Relaxed surfaces of Ba3IrO5 (Immm)

Miller indices refer to the conventional cell with roughly a = 3.9 Å, b = 6.2 Å, c = 12.6 Å. A slab's termination, or an adsorbate's site, needn't be the most stable one. Unless it was free, the lattice is the bulk crystal's, which may come from another functional.

A (001) slab (24 Ba, 8 Ir and 40 O atoms), relaxed in r2SCAN with the first 36 atoms held:
72
Lattice="9.9193 0 0 2.2195 9.6671 0 0 0 27.4386" pbc="T T F"
Ba 7.995 2.416 6.795
Ba 1.111 4.832 6.786
Ba 4.145 7.25 6.795
Ba 7.18 9.665 6.786
O 7.353 0.1 7.854
O 5.593 2.308 7.853
O 10.395 2.523 7.854
O 8.637 4.732 7.853
O 3.503 4.934 7.854
O 1.743 7.141 7.853
O 6.545 7.357 7.854
O 4.788 9.566 7.853
Ba 3.034 2.418 9.203
Ba 6.069 4.832 9.204
Ba 9.103 7.252 9.203
Ba 2.219 9.666 9.204
O 7.991 2.42 9.311
O 1.114 4.828 9.327
O 4.141 7.254 9.311
O 7.183 9.662 9.327
Ir 6.468 1.201 9.365
Ir 9.521 3.632 9.365
Ir 2.618 6.034 9.365
Ir 5.671 8.466 9.365
O 7.386 0.063 10.825
O 5.564 2.351 10.825
O 10.424 2.482 10.825
O 8.602 4.77 10.825
O 3.536 4.897 10.825
O 1.715 7.184 10.825
O 6.575 7.316 10.825
O 4.752 9.604 10.825
Ba 4.96 0 12.033
Ba 7.994 2.416 12.022
Ba 1.11 4.834 12.033
Ba 4.144 7.25 12.022
Ba 1.517 1.208 12.871
Ba 4.552 3.625 12.883
Ba 7.586 6.042 12.871
Ba 10.622 8.458 12.883
O 9.011 1.137 14.088
O 3.941 1.277 14.09
O 2.129 3.557 14.089
O 6.977 3.695 14.089
O 5.161 5.971 14.088
O 10.01 6.111 14.09
O 8.199 8.39 14.089
O 3.127 8.529 14.089
Ir 0.009 0.007 15.55
O 1.514 1.212 15.588
Ir 3.026 2.41 15.551
O 4.555 3.621 15.606
Ir 6.078 4.841 15.55
O 7.583 6.046 15.588
Ir 9.095 7.243 15.551
O 10.624 8.455 15.606
Ba 6.478 1.209 15.717
Ba 9.511 3.625 15.72
Ba 2.628 6.042 15.717
Ba 5.661 8.459 15.72
O 9.042 1.108 17.064
O 3.908 1.308 17.065
O 2.151 3.519 17.064
O 6.955 3.734 17.064
O 5.192 5.941 17.064
O 9.978 6.141 17.065
O 8.221 8.353 17.064
O 3.105 8.567 17.064
Ba 1.516 1.209 18.13
Ba 4.552 3.625 18.122
Ba 7.586 6.043 18.13
Ba 10.622 8.458 18.122

A (001) slab with CO added as an adsorbate (24 Ba, 1 C, 8 Ir and 41 O atoms, net moment 0.4 μB), relaxed in r2SCAN with the first 36 atoms held:
74
Lattice="2.2195 9.6671 0 -9.9193 0 0 0 0 27.4386" pbc="T T F"
Ba -1.925 2.416 6.795
Ba -8.809 4.832 6.786
Ba -5.775 7.25 6.795
Ba -2.739 9.665 6.786
O -2.566 0.1 7.854
O -4.326 2.308 7.853
O 0.476 2.523 7.854
O -1.282 4.732 7.853
O -6.416 4.934 7.854
O -8.176 7.141 7.853
O -3.374 7.357 7.854
O -5.132 9.566 7.853
Ba -6.886 2.418 9.203
Ba -3.851 4.832 9.204
Ba -0.816 7.252 9.203
Ba 2.219 9.666 9.204
O -1.928 2.42 9.311
O -8.806 4.828 9.327
O -5.778 7.254 9.311
O -2.736 9.662 9.327
Ir -3.451 1.201 9.365
Ir -0.399 3.632 9.365
Ir -7.301 6.034 9.365
Ir -4.249 8.466 9.365
O -2.533 0.063 10.825
O -4.355 2.351 10.825
O 0.505 2.482 10.825
O -1.317 4.77 10.825
O -6.383 4.897 10.825
O -8.205 7.184 10.825
O -3.345 7.316 10.825
O -5.167 9.604 10.825
Ba -4.959 0 12.033
Ba -1.926 2.416 12.022
Ba 1.11 4.834 12.033
Ba -5.775 7.25 12.022
Ba -8.463 1.25 12.897
Ba -5.312 3.582 12.881
Ba -2.37 6.092 12.924
Ba 0.725 8.384 12.885
O -6.142 1.218 14.033
O -1.026 0.977 14.092
O -7.652 3.668 14.065
O -2.802 3.812 14.107
O -4.826 5.859 14.142
O -1.589 8.437 14.117
O -6.686 8.615 14.066
O -0.061 6.011 14.157
Ir -6.928 2.416 15.493
O -5.026 3.167 15.507
O 1.034 7.973 15.5
Ir -7.696 9.627 15.525
Ba -3.245 1.181 15.646
O -8.784 1.638 15.62
Ir -3.826 4.814 15.574
Ir -0.836 7.233 15.584
Ba -4.351 8.583 15.643
Ba -0.455 3.795 15.711
Ba -7.119 5.867 15.689
O -2.652 6.463 15.769
O -6.295 1.19 16.92
O -0.981 0.867 17.034
O -7.633 3.578 17.017
O -2.837 3.779 17.003
O -6.641 8.674 16.981
O -4.837 5.692 17.079
O -0.177 6.059 17.134
O -1.732 8.695 17.121
Ba -5.171 3.178 18.03
Ba -8.57 1.364 18.075
Ba 1.004 8.127 18.08
Ba -2.492 6.076 18.228
C -1.789 9.255 18.366
O -1.467 8.473 19.318

A (001) slab with CO added as an adsorbate (24 Ba, 1 C, 8 Ir and 41 O atoms, net moment 0.1 μB), relaxed in r2SCAN with the first 36 atoms held:
74
Lattice="2.2195 9.6671 0 -9.9193 0 0 0 0 27.4386" pbc="T T F"
Ba -1.925 2.416 6.795
Ba -8.809 4.832 6.786
Ba -5.775 7.25 6.795
Ba -2.739 9.665 6.786
O -2.566 0.1 7.854
O -4.326 2.308 7.853
O 0.476 2.523 7.854
O -1.282 4.732 7.853
O -6.416 4.934 7.854
O -8.176 7.141 7.853
O -3.374 7.357 7.854
O -5.132 9.566 7.853
Ba -6.886 2.418 9.203
Ba -3.851 4.832 9.204
Ba -0.816 7.252 9.203
Ba 2.219 9.666 9.204
O -1.928 2.42 9.311
O -8.806 4.828 9.327
O -5.778 7.254 9.311
O -2.736 9.662 9.327
Ir -3.451 1.201 9.365
Ir -0.399 3.632 9.365
Ir -7.301 6.034 9.365
Ir -4.249 8.466 9.365
O -2.533 0.063 10.825
O -4.355 2.351 10.825
O 0.505 2.482 10.825
O -1.317 4.77 10.825
O -6.383 4.897 10.825
O -8.205 7.184 10.825
O -3.345 7.316 10.825
O -5.167 9.604 10.825
Ba -4.959 0 12.033
Ba -1.926 2.416 12.022
Ba 1.11 4.834 12.033
Ba -5.775 7.25 12.022
Ba -8.454 1.25 12.872
Ba -5.315 3.578 12.897
Ba -2.358 6.114 12.885
Ba 0.749 8.416 12.927
O -7.632 3.626 14.039
O -1.044 1.036 14.102
O -6.123 1.169 14.073
O -2.834 3.851 14.092
O -4.864 5.881 14.072
O -0.041 6.07 14.102
O -6.712 8.644 14.131
O -1.568 8.479 14.169
O -8.737 1.659 15.478
Ir -6.85 2.42 15.498
Ir -3.851 4.868 15.522
O -2.655 6.514 15.507
Ir -0.018 0.023 15.569
O -4.986 3.184 15.605
Ba -0.592 3.655 15.641
Ba -7.18 5.933 15.642
Ir -0.791 7.261 15.58
Ba -3.383 1.026 15.726
O 1.026 8.044 15.749
Ba -4.433 8.642 15.711
O -7.466 3.657 16.928
O -1.018 1.034 17.005
O -6.145 1.26 17.027
O -2.86 3.957 17.014
O -4.881 5.826 16.99
O 0.101 5.866 17.12
O -6.714 8.79 17.079
O -1.446 8.408 17.151
Ba -8.638 1.675 18.041
Ba -5.198 3.448 18.068
Ba -2.608 6.319 18.075
Ba 0.901 8.367 18.218
C 0.186 5.482 18.455
O 0.11 4.247 18.635

A (001) slab (24 Ba, 8 Ir and 40 O atoms, net moment 0.3 μB), relaxed in r2SCAN with the first 36 atoms held:
72
Lattice="2.2195 9.6671 0 -9.9193 0 0 0 0 27.4386" pbc="T T F"
Ba -1.925 2.416 6.795
Ba -8.809 4.832 6.786
Ba -5.775 7.25 6.795
Ba -2.739 9.665 6.786
O -2.566 0.1 7.854
O -4.326 2.308 7.853
O 0.476 2.523 7.854
O -1.282 4.732 7.853
O -6.416 4.934 7.854
O -8.176 7.141 7.853
O -3.374 7.357 7.854
O -5.132 9.566 7.853
Ba -6.886 2.418 9.203
Ba -3.851 4.832 9.204
Ba -0.816 7.252 9.203
Ba 2.219 9.666 9.204
O -1.928 2.42 9.311
O -8.806 4.828 9.327
O -5.778 7.254 9.311
O -2.736 9.662 9.327
Ir -3.451 1.201 9.365
Ir -0.399 3.632 9.365
Ir -7.301 6.034 9.365
Ir -4.249 8.466 9.365
O -2.533 0.063 10.825
O -4.355 2.351 10.825
O 0.505 2.482 10.825
O -1.317 4.77 10.825
O -6.383 4.897 10.825
O -8.205 7.184 10.825
O -3.345 7.316 10.825
O -5.167 9.604 10.825
Ba -4.959 0 12.033
Ba -1.926 2.416 12.022
Ba 1.11 4.834 12.033
Ba -5.775 7.25 12.022
Ba -8.445 1.262 12.874
Ba -5.325 3.576 12.926
Ba -2.372 6.098 12.872
Ba 0.744 8.408 12.928
O -1.02 1.027 14.104
O -6.13 1.205 14.088
O -7.654 3.645 14.104
O -2.833 3.829 14.089
O -4.868 5.862 14.101
O -0.056 6.039 14.092
O -1.583 8.479 14.104
O -6.687 8.657 14.092
O -8.749 1.646 15.491
Ir -6.873 2.411 15.542
Ir -3.844 4.823 15.541
O -2.677 6.479 15.486
Ir -0.803 7.244 15.546
Ir -7.696 9.655 15.545
Ba -3.326 1.061 15.706
O -5.003 3.171 15.668
Ba -0.507 3.75 15.655
Ba -7.177 5.9 15.711
O 1.062 8.006 15.68
Ba -4.358 8.583 15.654
O -0.997 0.906 17.049
O -6.146 1.198 17.025
O -2.826 3.844 17.027
O -4.845 5.738 17.046
O -0.079 6.032 17.032
O -6.679 8.675 17.03
O -7.539 3.591 17.051
O -1.474 8.425 17.052
Ba -8.533 1.376 18.017
Ba -2.465 6.209 18.018
Ba -5.181 3.394 18.108
Ba 0.881 8.235 18.116

A (001) slab (24 Ba, 8 Ir and 40 O atoms), relaxed in HSE06+D4 with the first 36 atoms held:
72
Lattice="2.2195 9.6671 0 -9.9193 0 0 0 0 27.4386" pbc="T T F"
Ba -1.925 2.416 6.795
Ba -8.809 4.832 6.786
Ba -5.775 7.25 6.795
Ba -2.739 9.665 6.786
O -2.566 0.1 7.854
O -4.326 2.308 7.853
O 0.476 2.523 7.854
O -1.282 4.732 7.853
O -6.416 4.934 7.854
O -8.176 7.141 7.853
O -3.374 7.357 7.854
O -5.132 9.566 7.853
Ba -6.886 2.418 9.203
Ba -3.851 4.832 9.204
Ba -0.816 7.252 9.203
Ba 2.219 9.666 9.204
O -1.928 2.42 9.311
O -8.806 4.828 9.327
O -5.778 7.254 9.311
O -2.736 9.662 9.327
Ir -3.451 1.201 9.365
Ir -0.399 3.632 9.365
Ir -7.301 6.034 9.365
Ir -4.249 8.466 9.365
O -2.533 0.063 10.825
O -4.355 2.351 10.825
O 0.505 2.482 10.825
O -1.317 4.77 10.825
O -6.383 4.897 10.825
O -8.205 7.184 10.825
O -3.345 7.316 10.825
O -5.167 9.604 10.825
Ba -4.959 0 12.033
Ba -1.926 2.416 12.022
Ba 1.11 4.834 12.033
Ba -5.775 7.25 12.022
Ba -8.455 1.274 12.864
Ba -5.314 3.559 12.864
Ba -2.385 6.107 12.864
Ba 0.755 8.393 12.864
O -1.029 0.995 14.044
O -6.144 1.192 14.043
O -7.623 3.643 14.045
O -2.821 3.836 14.041
O -4.879 5.828 14.043
O -0.074 6.025 14.043
O -1.554 8.476 14.045
O -6.671 8.67 14.042
O -8.787 1.693 15.503
Ir -6.883 2.416 15.461
O -4.98 3.139 15.503
Ir -3.849 4.832 15.46
O -2.718 6.526 15.503
Ir -0.814 7.25 15.462
O 1.09 7.973 15.504
Ir -7.699 9.666 15.46
Ba -3.32 1.056 15.607
Ba -0.527 3.774 15.603
Ba -7.17 5.89 15.608
Ba -4.377 8.607 15.603
O -1.016 0.924 16.94
O -6.204 1.215 16.936
O -7.557 3.614 16.94
O -2.831 3.902 16.936
O -4.865 5.758 16.94
O -0.135 6.049 16.937
O -1.488 8.447 16.941
O -6.681 8.735 16.936
Ba -8.572 1.422 17.926
Ba -5.191 3.405 17.928
Ba -2.503 6.256 17.927
Ba 0.878 8.239 17.928

A (001) slab with CO added as an adsorbate (24 Ba, 1 C, 8 Ir and 41 O atoms), relaxed in HSE06+D4 with the first 36 atoms held:
74
Lattice="2.2195 9.6671 0 -9.9193 0 0 0 0 27.4386" pbc="T T F"
Ba -1.925 2.416 6.795
Ba -8.809 4.832 6.786
Ba -5.775 7.25 6.795
Ba -2.739 9.665 6.786
O -2.566 0.1 7.854
O -4.326 2.308 7.853
O 0.476 2.523 7.854
O -1.282 4.732 7.853
O -6.416 4.934 7.854
O -8.176 7.141 7.853
O -3.374 7.357 7.854
O -5.132 9.566 7.853
Ba -6.886 2.418 9.203
Ba -3.851 4.832 9.204
Ba -0.816 7.252 9.203
Ba 2.219 9.666 9.204
O -1.928 2.42 9.311
O -8.806 4.828 9.327
O -5.778 7.254 9.311
O -2.736 9.662 9.327
Ir -3.451 1.201 9.365
Ir -0.399 3.632 9.365
Ir -7.301 6.034 9.365
Ir -4.249 8.466 9.365
O -2.533 0.063 10.825
O -4.355 2.351 10.825
O 0.505 2.482 10.825
O -1.317 4.77 10.825
O -6.383 4.897 10.825
O -8.205 7.184 10.825
O -3.345 7.316 10.825
O -5.167 9.604 10.825
Ba -4.959 0 12.033
Ba -1.926 2.416 12.022
Ba 1.11 4.834 12.033
Ba -5.775 7.25 12.022
Ba -8.458 1.26 12.85
Ba -5.3 3.571 12.843
Ba -2.371 6.123 12.842
Ba 0.751 8.405 12.875
O -1.047 1.013 14.04
O -6.131 1.158 14.011
O -7.603 3.624 13.976
O -2.819 3.862 14.028
O -4.859 5.865 14.007
O -0.074 6.07 14.062
O -1.543 8.48 14.109
O -6.715 8.651 14.075
Ir -6.844 2.421 15.415
Ir -3.844 4.869 15.44
Ir -0.018 0.035 15.491
O -8.76 1.693 15.462
O -4.956 3.165 15.483
O -2.648 6.535 15.459
Ir -0.785 7.258 15.511
Ba -3.382 1.016 15.634
Ba -0.626 3.636 15.571
Ba -7.167 5.914 15.568
Ba -4.454 8.656 15.636
O 1.031 8.026 15.655
O -7.45 3.666 16.828
O -1.026 1.051 16.904
O -6.164 1.262 16.918
O -2.859 3.99 16.93
O -4.885 5.834 16.888
O 0.071 5.838 16.981
O -1.408 8.409 17.045
O -6.71 8.839 16.984
Ba -8.641 1.717 17.943
Ba -5.19 3.448 17.928
Ba -2.638 6.341 17.975
Ba 0.92 8.407 18.101
C 0.131 5.551 18.325
O 0.145 4.333 18.583

A (001) slab with CO added as an adsorbate (24 Ba, 1 C, 8 Ir and 41 O atoms), relaxed in HSE06+D4 with the first 36 atoms held:
74
Lattice="2.2195 9.6671 0 -9.9193 0 0 0 0 27.4386" pbc="T T F"
Ba -1.925 2.416 6.795
Ba -8.809 4.832 6.786
Ba -5.775 7.25 6.795
Ba -2.739 9.665 6.786
O -2.566 0.1 7.854
O -4.326 2.308 7.853
O 0.476 2.523 7.854
O -1.282 4.732 7.853
O -6.416 4.934 7.854
O -8.176 7.141 7.853
O -3.374 7.357 7.854
O -5.132 9.566 7.853
Ba -6.886 2.418 9.203
Ba -3.851 4.832 9.204
Ba -0.816 7.252 9.203
Ba 2.219 9.666 9.204
O -1.928 2.42 9.311
O -8.806 4.828 9.327
O -5.778 7.254 9.311
O -2.736 9.662 9.327
Ir -3.451 1.201 9.365
Ir -0.399 3.632 9.365
Ir -7.301 6.034 9.365
Ir -4.249 8.466 9.365
O -2.533 0.063 10.825
O -4.355 2.351 10.825
O 0.505 2.482 10.825
O -1.317 4.77 10.825
O -6.383 4.897 10.825
O -8.205 7.184 10.825
O -3.345 7.316 10.825
O -5.167 9.604 10.825
Ba -4.959 0 12.033
Ba -1.926 2.416 12.022
Ba 1.11 4.834 12.033
Ba -5.775 7.25 12.022
Ba -8.472 1.258 12.847
Ba 0.738 8.377 12.845
Ba -5.31 3.573 12.851
Ba -2.382 6.097 12.878
O -1.04 0.966 14.036
O -6.168 1.214 13.976
O -7.643 3.675 14.007
O -2.803 3.823 14.043
O -6.693 8.633 14.006
O -4.83 5.852 14.082
O -0.088 6.011 14.1
O -1.559 8.43 14.071
Ir -6.93 2.415 15.413
Ir -7.707 9.623 15.445
O -8.814 1.66 15.487
O -5.014 3.144 15.462
Ir -3.831 4.8 15.495
Ir -0.841 7.235 15.511
O 1.022 7.954 15.454
Ba -3.225 1.198 15.583
Ba -0.46 3.807 15.622
Ba -7.094 5.852 15.621
Ba -4.366 8.591 15.577
O -2.657 6.474 15.672
O -6.315 1.182 16.828
O -0.99 0.823 16.944
O -7.612 3.578 16.914
O -2.829 3.769 16.908
O -6.649 8.661 16.879
O -4.841 5.654 16.989
O -0.213 6.063 17.028
O -1.712 8.696 16.991
Ba -8.586 1.369 17.929
Ba -5.167 3.152 17.93
Ba 1.019 8.105 17.984
Ba -2.519 6.05 18.112
C -1.763 9.243 18.231
O -1.473 8.443 19.173

A (001) slab (24 Ba, 8 Ir and 40 O atoms), relaxed in RPBE with the first 24 atoms held:
72
Lattice="10.0917 0 0 2.1805 9.8527 0 0 0 27.5704" pbc="T T F"
O 7.512 0.069 12.123
O 5.646 2.393 12.123
O 10.582 2.534 12.123
O 8.716 4.858 12.123
O 3.556 4.995 12.123
O 1.691 7.319 12.123
O 6.626 7.46 12.123
O 4.76 9.784 12.123
Ba 5.046 0 13.318
Ba 8.114 2.463 13.313
Ba 1.09 4.926 13.318
Ba 4.158 7.389 13.313
Ba 1.534 1.231 14.252
Ba 4.602 3.695 14.258
Ba 7.67 6.158 14.252
Ba 10.738 8.621 14.258
O 9.16 1.163 15.448
O 4 1.3 15.448
O 2.134 3.624 15.448
O 7.07 3.765 15.448
O 5.204 6.089 15.448
O 10.136 6.227 15.448
O 8.27 8.551 15.448
O 3.114 8.692 15.448
Ba 8.114 2.463 8.043
Ba 1.096 4.919 8.043
Ba 4.158 7.39 8.043
Ba 7.232 9.845 8.043
O 7.481 0.112 9.106
O 5.681 2.35 9.103
O 10.547 2.573 9.106
O 8.75 4.814 9.103
O 3.525 5.038 9.106
O 1.725 7.276 9.103
O 6.591 7.499 9.106
O 4.795 9.74 9.103
Ba 3.074 2.454 10.455
Ba 6.137 4.923 10.453
Ba 9.21 7.381 10.455
Ba 2.181 9.849 10.453
O 5.044 0.003 10.569
Ir 6.58 1.231 10.641
O 8.11 2.468 10.568
Ir 9.649 3.694 10.641
O 11.18 4.929 10.569
Ir 2.625 6.157 10.641
O 4.155 7.394 10.568
Ir 5.693 8.621 10.641
Ir 0 0.001 16.93
Ir 3.067 2.464 16.93
Ir 6.136 4.927 16.93
Ir 9.203 7.39 16.93
O 1.536 1.229 17.002
O 4.606 3.69 17.002
O 7.672 6.155 17.002
O 10.742 8.617 17.002
Ba 6.579 1.235 17.118
Ba 9.642 3.704 17.116
Ba 2.624 6.162 17.118
Ba 5.687 8.63 17.116
O 9.191 1.12 18.464
O 3.966 1.344 18.467
O 2.169 3.585 18.464
O 7.035 3.808 18.467
O 5.235 6.046 18.464
O 10.102 6.27 18.467
O 8.305 8.511 18.464
O 3.079 8.735 18.467
Ba 1.528 1.239 19.528
Ba 4.602 3.695 19.528
Ba 7.664 6.165 19.528
Ba 10.739 8.621 19.528

A (001) slab with H added as an adsorbate (24 Ba, 1 H, 8 Ir and 40 O atoms), relaxed in RPBE with the first 48 atoms held:
73
Lattice="2.1805 9.8527 0 -10.0917 0 0 0 0 27.5704" pbc="T T F"
Ba -1.978 2.463 6.793
Ba -8.996 4.919 6.793
Ba -5.934 7.39 6.793
Ba -2.86 9.845 6.793
O -2.611 0.111 7.856
O -4.411 2.35 7.853
O 0.455 2.573 7.856
O -1.341 4.814 7.853
O -6.567 5.038 7.856
O -8.366 7.276 7.853
O -3.501 7.499 7.856
O -5.297 9.74 7.853
Ba -7.018 2.454 9.205
Ba -3.955 4.922 9.203
Ba -0.882 7.381 9.205
Ba -7.91 9.849 9.203
O -5.048 0.003 9.319
O -1.981 2.467 9.318
O 1.088 4.929 9.319
O -5.937 7.394 9.318
Ir -3.511 1.231 9.391
Ir -0.443 3.694 9.391
Ir -7.467 6.157 9.391
Ir -4.398 8.621 9.391
O -2.58 0.069 10.873
O -4.446 2.393 10.873
O 0.49 2.534 10.873
O -1.376 4.858 10.873
O -6.536 4.995 10.873
O -8.401 7.319 10.873
O -3.465 7.46 10.873
O -5.331 9.784 10.873
Ba -5.046 0 12.068
Ba -1.978 2.463 12.063
Ba 1.09 4.926 12.068
Ba -5.934 7.389 12.063
Ba -8.558 1.231 13.002
Ba -5.489 3.695 13.008
Ba -2.422 6.158 13.002
Ba 0.647 8.621 13.008
O -0.932 1.163 14.198
O -6.092 1.3 14.198
O -7.958 3.624 14.198
O -3.022 3.765 14.198
O -4.887 6.089 14.198
O 0.044 6.227 14.198
O -1.822 8.551 14.198
O -6.977 8.692 14.198
Ir -7.023 2.461 15.65
Ba -0.636 3.584 15.74
Ir -3.954 4.918 15.685
Ba -7.301 6.33 15.745
Ir -0.847 7.338 15.68
Ir -7.902 9.851 15.685
O -8.665 1.363 15.816
O -5.593 3.826 15.815
O -2.37 6.1 15.752
O 0.693 8.558 15.752
Ba -3.476 1.095 15.905
Ba -4.26 8.572 15.903
O -6.128 1.348 17.219
O -3.046 3.745 17.194
O 0.104 6.154 17.195
O -6.954 8.712 17.195
O -0.938 1.06 17.256
O -4.788 6.071 17.256
O -1.748 8.463 17.258
O -7.974 3.649 17.525
H -8.584 4.414 17.453
Ba -8.55 1.09 18.297
Ba -5.351 3.654 18.296
Ba -2.344 6.099 18.275
Ba 0.689 8.53 18.275

A (001) slab (24 Ba, 8 Ir and 40 O atoms), relaxed in RPBE with the first 48 atoms held:
72
Lattice="2.1805 9.8527 0 -10.0917 0 0 0 0 27.5704" pbc="T T F"
Ba -1.978 2.463 6.793
Ba -8.996 4.919 6.793
Ba -5.934 7.39 6.793
Ba -2.86 9.845 6.793
O -2.611 0.111 7.856
O -4.411 2.35 7.853
O 0.455 2.573 7.856
O -1.341 4.814 7.853
O -6.567 5.038 7.856
O -8.366 7.276 7.853
O -3.501 7.499 7.856
O -5.297 9.74 7.853
Ba -7.018 2.454 9.205
Ba -3.955 4.922 9.203
Ba -0.882 7.381 9.205
Ba -7.91 9.849 9.203
O -5.048 0.003 9.319
O -1.981 2.467 9.318
O 1.088 4.929 9.319
O -5.937 7.394 9.318
Ir -3.511 1.231 9.391
Ir -0.443 3.694 9.391
Ir -7.467 6.157 9.391
Ir -4.398 8.621 9.391
O -2.58 0.069 10.873
O -4.446 2.393 10.873
O 0.49 2.534 10.873
O -1.376 4.858 10.873
O -6.536 4.995 10.873
O -8.401 7.319 10.873
O -3.465 7.46 10.873
O -5.331 9.784 10.873
Ba -5.046 0 12.068
Ba -1.978 2.463 12.063
Ba 1.09 4.926 12.068
Ba -5.934 7.389 12.063
Ba -8.558 1.231 13.002
Ba -5.489 3.695 13.008
Ba -2.422 6.158 13.002
Ba 0.647 8.621 13.008
O -0.932 1.163 14.198
O -6.092 1.3 14.198
O -7.958 3.624 14.198
O -3.022 3.765 14.198
O -4.887 6.089 14.198
O 0.044 6.227 14.198
O -1.822 8.551 14.198
O -6.977 8.692 14.198
Ir -10.079 0.011 15.69
Ir -7.011 2.473 15.69
Ir -3.943 4.937 15.69
Ir -0.876 7.4 15.691
O -8.543 1.239 15.756
O -5.474 3.702 15.755
O -2.411 6.171 15.755
O 0.658 8.632 15.756
Ba -3.173 1.507 15.868
Ba -0.108 3.967 15.868
Ba -7.128 6.433 15.868
Ba -4.064 8.895 15.868
O -0.871 1.122 17.242
O -6.119 1.372 17.244
O -7.895 3.584 17.242
O -3.05 3.836 17.244
O -4.829 6.046 17.242
O 0.016 6.298 17.244
O -1.76 8.511 17.242
O -7.008 8.761 17.245
Ba -8.566 1.227 18.293
Ba -5.498 3.689 18.293
Ba -2.432 6.155 18.294
Ba 0.637 8.617 18.294

A (001) slab with O added as an adsorbate (24 Ba, 8 Ir and 41 O atoms), relaxed in RPBE with the first 48 atoms held:
73
Lattice="2.1805 9.8527 0 -10.0917 0 0 0 0 27.5704" pbc="T T F"
Ba -1.978 2.463 6.793
Ba -8.996 4.919 6.793
Ba -5.934 7.39 6.793
Ba -2.86 9.845 6.793
O -2.611 0.111 7.856
O -4.411 2.35 7.853
O 0.455 2.573 7.856
O -1.341 4.814 7.853
O -6.567 5.038 7.856
O -8.366 7.276 7.853
O -3.501 7.499 7.856
O -5.297 9.74 7.853
Ba -7.018 2.454 9.205
Ba -3.955 4.922 9.203
Ba -0.882 7.381 9.205
Ba -7.91 9.849 9.203
O -5.048 0.003 9.319
O -1.981 2.467 9.318
O 1.088 4.929 9.319
O -5.937 7.394 9.318
Ir -3.511 1.231 9.391
Ir -0.443 3.694 9.391
Ir -7.467 6.157 9.391
Ir -4.398 8.621 9.391
O -2.58 0.069 10.873
O -4.446 2.393 10.873
O 0.49 2.534 10.873
O -1.376 4.858 10.873
O -6.536 4.995 10.873
O -8.401 7.319 10.873
O -3.465 7.46 10.873
O -5.331 9.784 10.873
Ba -5.046 0 12.068
Ba -1.978 2.463 12.063
Ba 1.09 4.926 12.068
Ba -5.934 7.389 12.063
Ba -8.558 1.231 13.002
Ba -5.489 3.695 13.008
Ba -2.422 6.158 13.002
Ba 0.647 8.621 13.008
O -0.932 1.163 14.198
O -6.092 1.3 14.198
O -7.958 3.624 14.198
O -3.022 3.765 14.198
O -4.887 6.089 14.198
O 0.044 6.227 14.198
O -1.822 8.551 14.198
O -6.977 8.692 14.198
Ir -10.083 0.006 15.688
O -8.559 1.248 15.742
Ir -7.021 2.466 15.674
O -5.487 3.69 15.736
Ir -3.959 4.925 15.689
O -2.43 6.164 15.71
Ir -0.886 7.389 15.671
O 0.668 8.604 15.715
Ba -3.503 1.341 15.915
Ba -0.355 3.681 15.918
Ba -7.371 6.152 15.914
Ba -4.388 8.7 15.917
O -0.944 1.087 17.149
O -6.106 1.335 17.092
O -7.927 3.605 17.094
O -3.006 3.843 17.148
O -4.807 6.09 17.147
O -0.006 6.283 17.188
O -1.769 8.491 17.188
O -7.046 8.703 17.151
Ba -2.451 6.131 18.282
Ba 0.669 8.641 18.276
Ba -8.416 1.339 18.595
Ba -5.66 3.561 18.602
O -7.034 2.439 20.11

A (001) slab with CO added as an adsorbate (24 Ba, 1 C, 8 Ir and 41 O atoms), relaxed in RPBE with the first 48 atoms held:
74
Lattice="2.1805 9.8527 0 -10.0917 0 0 0 0 27.5704" pbc="T T F"
Ba -1.978 2.463 6.793
Ba -8.996 4.919 6.793
Ba -5.934 7.39 6.793
Ba -2.86 9.845 6.793
O -2.611 0.111 7.856
O -4.411 2.35 7.853
O 0.455 2.573 7.856
O -1.341 4.814 7.853
O -6.567 5.038 7.856
O -8.366 7.276 7.853
O -3.501 7.499 7.856
O -5.297 9.74 7.853
Ba -7.018 2.454 9.205
Ba -3.955 4.922 9.203
Ba -0.882 7.381 9.205
Ba -7.91 9.849 9.203
O -5.048 0.003 9.319
O -1.981 2.467 9.318
O 1.088 4.929 9.319
O -5.937 7.394 9.318
Ir -3.511 1.231 9.391
Ir -0.443 3.694 9.391
Ir -7.467 6.157 9.391
Ir -4.398 8.621 9.391
O -2.58 0.069 10.873
O -4.446 2.393 10.873
O 0.49 2.534 10.873
O -1.376 4.858 10.873
O -6.536 4.995 10.873
O -8.401 7.319 10.873
O -3.465 7.46 10.873
O -5.331 9.784 10.873
Ba -5.046 0 12.068
Ba -1.978 2.463 12.063
Ba 1.09 4.926 12.068
Ba -5.934 7.389 12.063
Ba -8.558 1.231 13.002
Ba -5.489 3.695 13.008
Ba -2.422 6.158 13.002
Ba 0.647 8.621 13.008
O -0.932 1.163 14.198
O -6.092 1.3 14.198
O -7.958 3.624 14.198
O -3.022 3.765 14.198
O -4.887 6.089 14.198
O 0.044 6.227 14.198
O -1.822 8.551 14.198
O -6.977 8.692 14.198
Ir -0.033 0.007 15.672
O -8.601 1.236 15.731
Ir -7.059 2.462 15.686
Ir -3.989 4.941 15.651
Ir -0.909 7.389 15.689
O 0.624 8.631 15.731
Ba -0.651 3.502 15.847
O -5.441 3.591 15.814
O -2.325 6.007 15.825
Ba -3.883 1.014 15.892
Ba -7.819 6.004 15.887
Ba -4.752 8.459 15.949
O -0.937 1.127 17.143
O -8.018 3.584 17.168
O -4.835 6.012 17.235
O -1.823 8.511 17.203
O -6.25 1.339 17.264
O 0.016 6.349 17.264
O -7.082 8.772 17.262
O -3.071 3.54 17.569
Ba -8.69 1.343 18.308
Ba 0.585 8.744 18.296
Ba -5.631 3.717 18.361
Ba -2.365 6.232 18.356
C -2.777 3.191 18.893
O -1.672 3.602 19.347
